Relaxed structures: Ru2PtAl3

One point defect at a time was put into Ru2PtAl3: Al vacancy (14-fold site); Ru vacancy; N interstitial. The perfect cell has 24 atoms. Its lattice was held, and the atoms relaxed.

A neutral Al vacancy (14-fold site) in Ru2PtAl3 (Cmmm), 24-atom cell, relaxed in r2SCAN:
23
Lattice="-2.0941 -6.3005 -3.0635 -2.0941 6.3005 -3.0635 4.1881 0 -6.127" pbc="T T T"
Ru 2.083 -2.096 -9.188
Pt -0.005 -0.007 -9.177
Al 0 -2.191 -7.659
Al 2.119 -0.005 -7.684
Al 0 2.188 -7.659
Al 2.112 4.134 -7.68
Al 2.095 -4.141 -7.623
Al -2.119 -0.005 -7.633
Ru 2.119 2.062 -6.151
Ru -0.025 -4.238 -6.103
Ru -2.083 -2.096 -6.129
Ru 2.084 -2.047 -6.123
Pt 0.005 -0.007 -6.14
Ru -2.118 2.066 -6.14
Ru 0.01 4.254 -6.131
Al -0.018 -2.167 -4.574
Al -2.094 -0.003 -4.595
Al 2.094 0.024 -4.595
Al -0.001 2.159 -4.631
Al -2.094 4.132 -4.595
Pt 0.007 0.019 -3.052
Ru -2.07 2.066 -3.051
Pt -0.007 0.019 -0.012

A neutral Al vacancy (14-fold site) in Ru2PtAl3 (Cmmm), 24-atom cell, relaxed in PBEsol:
23
Lattice="-2.0894 -6.2866 -3.059 -2.0894 6.2866 -3.059 4.1788 0 -6.1181" pbc="T T T"
Ru 2.079 -2.093 -9.177
Pt -0.005 -0.007 -9.164
Al 2.116 -0.001 -7.671
Al 2.112 4.123 -7.669
Al 2.09 -4.135 -7.618
Al 0 -2.184 -7.648
Al -2.116 -0.001 -7.624
Al 0 2.179 -7.648
Ru -0.026 -4.228 -6.093
Ru -2.079 -2.093 -6.118
Ru 2.079 -2.044 -6.114
Pt 0.005 -0.007 -6.131
Ru -2.115 2.061 -6.13
Ru 2.116 2.059 -6.143
Ru 0.01 4.242 -6.122
Al -0.022 -2.163 -4.567
Al -2.089 -0.004 -4.589
Al 2.089 0.023 -4.589
Al 0 2.152 -4.618
Al -2.089 4.124 -4.589
Pt 0.006 0.021 -3.045
Ru -2.064 2.061 -3.047
Pt -0.006 0.021 -0.014

A neutral Ru vacancy in Ru2PtAl3 (Cmmm), 24-atom cell, relaxed in r2SCAN:
23
Lattice="-2.0941 -6.3005 -3.0635 -2.0941 6.3005 -3.0635 4.1881 0 -6.127" pbc="T T T"
Pt 0 -0.036 -9.19
Ru 2.088 2.043 -9.185
Pt 2.094 6.296 -9.185
Al 2.098 -4.119 -7.663
Al 2.101 0.004 -7.661
Al -0.004 2.182 -7.655
Al 2.108 4.126 -7.686
Al -0.014 -2.175 -7.631
Al -2.1 -0.029 -7.63
Ru 0.006 -4.258 -6.132
Ru 2.094 -2.041 -6.127
Pt 0 -0.005 -6.132
Ru -2.094 2.042 -6.127
Ru 2.094 2.091 -6.127
Ru -0.004 4.252 -6.105
Al -2.09 -4.096 -4.622
Al -0.008 -2.179 -4.605
Al -2.088 -0.029 -4.624
Al 2.087 0.004 -4.593
Al -0.004 2.204 -4.568
Al -2.086 4.121 -4.586
Ru -2.091 -2.048 -3.086
Pt 0 0 -3.063

A neutral Ru vacancy in Ru2PtAl3 (Cmmm), 24-atom cell, relaxed in PBEsol:
23
Lattice="-2.0894 -6.2866 -3.059 -2.0894 6.2866 -3.059 4.1788 0 -6.1181" pbc="T T T"
Pt 0 -0.04 -9.177
Ru 2.08 2.033 -9.173
Al 2.093 -4.112 -7.652
Al 2.111 4.119 -7.682
Al -0.022 -2.168 -7.613
Al -2.095 -0.039 -7.614
Al 2.095 0.005 -7.648
Al -0.004 2.175 -7.643
Ru 0.009 -4.253 -6.122
Ru 2.089 -2.037 -6.118
Pt 0.004 0.001 -6.12
Pt 4.175 0.001 -6.116
Ru -2.089 2.036 -6.118
Ru 2.089 2.09 -6.118
Ru -0.004 4.243 -6.102
Al -2.086 -4.08 -4.621
Al -0.015 -2.173 -4.603
Al -2.084 -0.039 -4.622
Al 2.084 0.005 -4.588
Al -0.004 2.206 -4.556
Al -2.074 4.113 -4.574
Ru -2.085 -2.043 -3.075
Pt 0 0 -3.059

A neutral N interstitial in Ru2PtAl3 (Cmmm), 24-atom cell, relaxed in r2SCAN:
25
Lattice="-2.0941 -6.3005 -3.0635 -2.0941 6.3005 -3.0635 4.1881 0 -6.127" pbc="T T T"
Ru 2.087 -2.111 -9.181
Pt 0 -0.04 -9.19
Al 0.021 -2.243 -7.699
Al 0 2.1 -7.67
Al 2.094 -4.201 -7.647
Al -2.07 -0.093 -7.648
Al 2.069 -0.097 -7.619
Al 2.073 4.057 -7.619
Ru -0.004 -4.332 -6.13
Ru 2.094 -2.165 -6.127
Ru -2.094 -2.147 -6.127
Pt -0.013 -0.114 -6.113
Ru -2.094 1.962 -6.127
Ru 2.094 1.963 -6.127
Ru 0.007 4.189 -6.136
Al 0 2.11 -4.885
Al 0.023 -2.257 -4.566
Al -2.118 -0.093 -4.606
Al 2.119 -0.097 -4.634
Al -2.117 4.043 -4.624
Al -2.094 -4.191 -4.306
Pt 0 -0.162 -3.063
Ru -2.09 1.969 -3.06
N 0 2.063 -3.063
Pt -2.081 6.187 -3.077

A neutral N interstitial in Ru2PtAl3 (Cmmm), 24-atom cell, relaxed in PBEsol:
25
Lattice="-2.0894 -6.2866 -3.059 -2.0894 6.2866 -3.059 4.1788 0 -6.1181" pbc="T T T"
Ru 2.084 -2.104 -9.166
Pt 0 -0.039 -9.177
Al 0.019 -2.241 -7.688
Al 0 2.095 -7.661
Al 2.09 -4.192 -7.634
Al -2.07 -0.091 -7.639
Al 2.07 -0.094 -7.611
Al 2.071 4.046 -7.607
Ru -0.008 -4.322 -6.121
Ru 2.089 -2.159 -6.118
Ru -2.089 -2.142 -6.118
Pt -0.013 -0.119 -6.11
Ru -2.089 1.955 -6.118
Ru 2.089 1.957 -6.118
Ru 0.006 4.183 -6.129
Al 0 2.1 -4.884
Al 0.02 -2.254 -4.56
Al -2.109 -0.091 -4.597
Al 2.109 -0.094 -4.625
Al -2.109 4.033 -4.617
Al -2.089 -4.186 -4.293
Pt 0 -0.153 -3.059
Ru -2.081 1.965 -3.056
N 0 2.067 -3.059
Pt -2.076 6.168 -3.067
